Relaxed point defects in Ca2SiO4 (P21/c)

Each is one defect in a periodic cell, named by the atoms that it adds and removes. Nearby atoms may have rearranged, and its site needn't be the most stable one. Unless it was free, the lattice is the bulk crystal's, which may come from another functional.

Si in place of one O atom (Ca32O63Si17, charge -1, atomic moments summing to 0.4 μB), loosely relaxed in r2SCAN:
112
Lattice="-7.3014 0 -9.7487 8.3341 -9.6364 -0.1622 -8.3341 -9.6364 0.1622" pbc="T T T"
O -8.877 -15.65 -9.513
O -8.834 -5.945 -9.353
O -8.368 -2.94 -9.388
O -8.315 -12.687 -9.218
Ca -4.12 -11.715 -9.178
Si -7.5 -16.432 -9.09
Ca -0.53 -10.409 -9.144
O 0.546 -8.383 -9.014
Ca -4.629 -15.255 -8.875
Ca -12.535 -11.645 -8.939
Si -7.5 -6.763 -8.906
Ca -8.758 -10.437 -8.835
O -7.793 -8.353 -8.684
Ca -4.675 -5.556 -8.735
O -5.05 -9.641 -8.477
O -11.734 -7.54 -8.496
O -3.368 -7.491 -8.471
O -11.32 -13.515 -8.374
O -2.913 -13.54 -8.425
O -13.401 -9.611 -8.251
O -2.542 -10.052 -8.131
O -10.823 -10.008 -7.975
O -6.821 -15.725 -7.78
Si -3.711 -8.953 -7.838
Si -12.016 -8.924 -7.706
O -6.892 -6.026 -7.572
Ca -8.394 -4.244 -7.579
Ca -8.463 -14.115 -7.43
Ca 1.606 -9.128 -7.058
O 0.252 -11.008 -7.033
Si -3.216 -3.838 -6.901
Si -3.041 -13.782 -6.805
Ca -6.55 -9.109 -6.818
O -8.111 -10.775 -6.7
O -4.18 -14.924 -6.559
O -4.28 -5.032 -6.538
O -3.746 -2.395 -6.411
O -1.665 -14.477 -6.236
O -3.983 -8.774 -6.227
O -1.85 -4.248 -6.189
O -12.151 -8.714 -6.074
O -3.341 -12.408 -6.002
Ca -2.136 -10.412 -5.817
Ca -2.642 -6.724 -5.826
O -7.125 -13.129 -5.741
Ca -10.401 -10.421 -5.674
O -0.982 -8.455 -5.694
Ca -6.186 -15.253 -5.596
Si 0.774 -11.627 -5.611
O -7.269 -3.587 -5.599
Ca -2.6 -16.516 -5.535
O -0.179 -6.001 -5.472
Si -7.519 -11.589 -5.405
Ca -6.203 -5.619 -5.421
O 1.637 -7.808 -5.238
O 2.074 -10.797 -5.082
O -6.826 -7.773 -5.084
O -6.209 -10.776 -4.856
Si 0.052 -7.508 -4.846
O -0.505 -11.508 -4.589
O -9.41 -8.479 -4.586
O -8.793 -11.6 -4.368
Ca -4.626 -2.736 -4.306
Ca -1.021 -13.706 -4.16
Ca 3.302 -8.917 -4.215
Ca -4.646 -12.4 -4.133
Ca -0.885 -4.229 -4.142
Ca -5.088 -8.844 -3.952
Si -8.076 -7.71 -4.03
O -4.085 -6.756 -3.982
O 0.002 -15.753 -3.914
O -3.905 -16.571 -3.663
O -5.593 -14.479 -3.482
O -3.335 -10.56 -3.451
O -3.372 -0.935 -3.478
O -5.56 -4.657 -3.414
O -3.001 -4.358 -3.252
O -3.036 -14.076 -3.127
Si -4.18 -5.464 -3.003
Si -4.218 -15.177 -2.908
Ca -9.063 -10.2 -2.653
O -7.548 -8.5 -2.709
Si -0.522 -7.486 -2.65
Ca -0.794 -10.476 -2.647
Ca 1.21 -14.884 -2.086
O -0.377 -13.157 -1.961
Si 4.702 -10.347 -2.021
O -0.251 -3.624 -1.995
Ca 1.376 -5.24 -1.859
Si -3.685 -10.427 -1.834
O 3.44 -9.315 -1.828
O -4.765 -9.22 -1.645
O 6.017 -9.562 -1.429
O -4.26 -5.817 -1.396
O 3.898 -5.753 -1.441
O -4.186 -11.856 -1.254
O 4.51 -11.756 -1.248
O -2.34 -9.929 -1.078
Ca -2.577 -4.15 -0.893
Ca -2.732 -13.682 -0.747
O 0.487 -10.951 -0.736
O -7.847 -10.899 -0.728
Ca 1.444 -8.882 -0.715
Ca 5.15 -7.564 -0.665
Ca -6.773 -8.87 -0.604
Ca -2.98 -7.639 -0.572
Si 0.221 -2.847 -0.639
Si 0.209 -12.548 -0.55
O 1.01 -16.331 -0.444
O 1.091 -6.694 -0.185
O 1.575 -13.34 -0.145
O 1.525 -3.63 -0.033

Si in place of one O atom (Ca32O63Si17, charge -3, atomic moments summing to 0.3 μB), loosely relaxed in r2SCAN:
112
Lattice="-7.3014 0 -9.7487 8.3341 -9.6364 -0.1622 -8.3341 -9.6364 0.1622" pbc="T T T"
O -8.867 -15.661 -9.504
O -8.844 -5.942 -9.409
O -8.293 -2.958 -9.435
Ca -4.129 -11.659 -9.257
O -8.331 -12.754 -9.152
Ca -0.591 -10.463 -9.21
Si -7.478 -16.449 -9.125
Ca -12.517 -11.64 -9.047
O -7.769 -18.046 -8.947
Ca -4.601 -15.278 -8.875
Si -7.541 -6.756 -8.871
Ca -8.762 -10.47 -8.841
Ca -4.638 -5.529 -8.771
O -7.87 -8.343 -8.651
O -11.778 -7.621 -8.73
O -11.318 -13.469 -8.361
O -2.918 -13.513 -8.399
O -5.069 -9.589 -8.429
O -3.334 -7.456 -8.369
O -13.402 -9.643 -8.243
O -10.842 -10.077 -8.069
O -2.569 -10.047 -8.145
O -6.785 -15.755 -7.816
Si -11.984 -8.934 -7.801
Si -3.712 -8.94 -7.801
Ca -8.44 -4.196 -7.576
O -7.008 -6.007 -7.52
Ca -8.486 -14.215 -7.401
O 0.126 -11.173 -7.116
Ca 1.52 -9.208 -7.115
Si -3.229 -3.826 -6.883
Si -3.055 -13.786 -6.784
Ca -6.593 -9.115 -6.81
O -8.141 -10.775 -6.688
O -4.179 -14.95 -6.562
O -4.315 -5.018 -6.583
O -3.71 -2.394 -6.327
O -1.68 -14.482 -6.208
O -3.968 -8.8 -6.183
O -11.968 -8.628 -6.2
O -1.882 -4.322 -6.187
O -3.367 -12.427 -5.961
O -0.873 -8.499 -6.012
Ca -2.619 -6.748 -5.868
Ca -2.14 -10.399 -5.794
O -7.164 -13.15 -5.726
Si 0.725 -11.657 -5.671
Ca -10.45 -10.369 -5.673
Ca -6.187 -15.296 -5.578
O -0.199 -6.05 -5.579
O -7.298 -3.618 -5.571
Ca -2.633 -16.521 -5.388
Si -7.562 -11.608 -5.399
O 1.653 -7.836 -5.4
Ca -6.191 -5.609 -5.433
O 2.028 -10.757 -5.317
O -6.807 -7.761 -5.09
Si 0.045 -7.587 -4.983
O -6.255 -10.796 -4.832
O -0.519 -11.512 -4.608
O -9.369 -8.463 -4.512
O -8.847 -11.616 -4.377
Ca -0.994 -13.709 -4.151
Ca -0.862 -4.291 -4.168
Ca -4.739 -2.635 -4.242
Ca -4.674 -12.41 -4.096
Ca -5.061 -8.845 -3.964
Si -8.022 -7.692 -3.998
O -4.082 -6.732 -4.029
O 0.055 -15.739 -3.863
Ca 2.91 -8.929 -3.929
O -4.039 -16.643 -3.611
O 4.821 -10.469 -3.611
O -3.35 -10.574 -3.535
O -5.586 -14.469 -3.443
O -5.532 -4.649 -3.448
O -2.977 -4.33 -3.257
O -2.991 -14.211 -3.133
Si -4.15 -5.444 -3.042
Si -4.245 -15.225 -2.868
Si -0.356 -7.583 -2.785
Ca -8.95 -10.195 -2.664
O -7.434 -8.503 -2.715
Ca -0.573 -10.517 -2.619
Ca 1.279 -14.789 -2.074
Si 4.763 -10.272 -1.982
O -0.199 -3.651 -2.034
O -0.392 -13.11 -1.9
Si -3.621 -10.475 -1.911
Ca 1.328 -5.382 -1.87
O -4.688 -9.26 -1.675
O 6.139 -9.493 -1.511
O 3.573 -9.227 -1.544
O -4.16 -11.915 -1.371
O -4.234 -5.808 -1.438
O 3.907 -5.764 -1.392
O 4.738 -11.669 -1.143
O -2.267 -10.046 -1.142
Ca -2.518 -4.152 -0.935
Ca -2.696 -13.714 -0.754
O -7.721 -10.936 -0.776
Ca 1.433 -8.866 -0.694
Ca -2.897 -7.67 -0.729
Si 0.295 -2.878 -0.684
Ca -6.685 -8.837 -0.597
Ca 5.16 -7.59 -0.603
O 1.016 -16.307 -0.495
Si 0.207 -12.563 -0.457
O 0.479 -10.961 -0.51
O 1.584 -13.362 -0.101
O 1.097 -6.711 -0.076
O 1.579 -3.67 -0.063

Si in place of one Ca atom (Ca31O64Si17, charge +2), loosely relaxed in r2SCAN:
112
Lattice="-7.3014 0 -9.7487 8.3341 -9.6364 -0.1622 -8.3341 -9.6364 0.1622" pbc="T T T"
O -8.917 -6.078 -9.581
O -8.998 -15.746 -9.452
O -8.26 -12.596 -9.416
O -8.271 -2.949 -9.322
Ca -4.05 -11.745 -9.199
Ca -0.558 -10.444 -9.187
Ca -12.381 -11.81 -9.088
Si -7.559 -6.867 -9.105
Ca -8.958 -10.452 -9.013
Si -7.602 -16.341 -8.906
Ca -4.741 -15.169 -8.865
O -7.839 -8.446 -8.818
Ca -4.744 -5.578 -8.845
O -12.138 -7.646 -8.613
O -3.538 -7.549 -8.6
O -2.833 -13.61 -8.464
O -5.058 -9.761 -8.529
O 0.513 -8.286 -8.432
O -11.19 -13.542 -8.234
O -2.486 -10.008 -8.087
O -11.256 -10.059 -8.024
Si -3.76 -8.992 -7.897
O -6.952 -6.098 -7.784
O -6.977 -15.465 -7.7
Ca -8.559 -4.46 -7.724
Ca -8.552 -13.821 -7.585
O -13.846 -9.317 -7.583
Si -12.216 -8.834 -7.521
Si 1.378 -8.997 -7.216
O 0.626 -10.429 -6.972
Ca -6.621 -9.144 -6.927
Si -3.025 -13.805 -6.835
O -8.255 -10.854 -6.817
Si -3.059 -4.129 -6.774
O -4.268 -14.816 -6.575
O -4.305 -5.165 -6.557
O -4.018 -8.802 -6.277
O -1.695 -14.555 -6.244
O -1.738 -4.932 -6.215
O -3.234 -12.377 -6.094
O -11.946 -8.556 -5.955
O -7.349 -3.436 -6.014
O -3.214 -2.733 -5.974
O 1.408 -8.1 -5.835
O -7.312 -13.167 -5.727
Si 0.928 -11.534 -5.676
Ca -2.251 -10.348 -5.747
Ca -10.417 -10.354 -5.613
Ca -2.815 -6.902 -5.636
Ca -6.327 -5.525 -5.584
Ca -6.224 -15.218 -5.541
Si -7.607 -11.582 -5.483
Ca -2.551 -16.414 -5.177
O -6.811 -7.741 -5.184
O -6.255 -10.777 -5.039
O 2.252 -10.992 -4.947
O -1.137 -8.421 -4.903
O -0.435 -11.407 -4.782
O -9.346 -8.474 -4.454
Si 0.29 -7.799 -4.494
Ca -4.665 -12.349 -4.357
O -8.801 -11.515 -4.368
Ca -0.975 -13.608 -4.267
Ca 3.206 -9.007 -4.181
O 0.322 -6.2 -4.237
Ca -0.953 -4.1 -4.211
Si -7.996 -7.648 -4.064
Ca -4.437 -2.788 -4.084
O 0.017 -15.694 -4.024
Ca -5.209 -8.892 -3.937
O -4.328 -16.517 -3.742
O -3.99 -6.962 -3.692
O -5.583 -14.221 -3.493
O -3.355 -10.583 -3.522
O -5.561 -4.773 -3.521
O -3.255 -0.86 -3.435
O -2.949 -14.267 -3.273
O 0.976 -8.591 -3.252
O -2.983 -4.517 -3.139
Si -4.313 -15.099 -2.955
Ca -0.662 -10.19 -2.907
Si -4.239 -5.555 -2.935
Ca -8.95 -10.1 -2.66
O -7.36 -8.347 -2.713
Ca 1.216 -15.037 -2.1
O -0.326 -13.29 -2.072
Ca 1.25 -5.307 -2.11
Si 4.862 -10.252 -1.989
O -0.304 -3.596 -1.998
Si -3.523 -10.367 -1.894
O 3.588 -9.258 -1.78
O -4.791 -9.381 -1.616
O 6.169 -9.427 -1.4
O -4.475 -15.295 -1.328
O -2.217 -9.547 -1.339
O -4.48 -5.768 -1.313
O 4.728 -11.653 -1.178
O -3.665 -11.771 -1.093
O 0.506 -10.928 -1.063
Ca -2.534 -13.779 -0.933
Ca -2.59 -4.111 -0.863
Si 0.269 -12.505 -0.752
Ca 1.541 -8.933 -0.844
O -7.778 -10.873 -0.656
Ca 4.99 -7.522 -0.734
Ca -6.668 -8.819 -0.568
Ca -3.275 -7.603 -0.559
Si 0.268 -2.853 -0.65
O 0.958 -6.766 -0.459
O 0.847 -16.421 -0.298
O 1.626 -13.279 -0.261
O 1.608 -3.654 -0.174
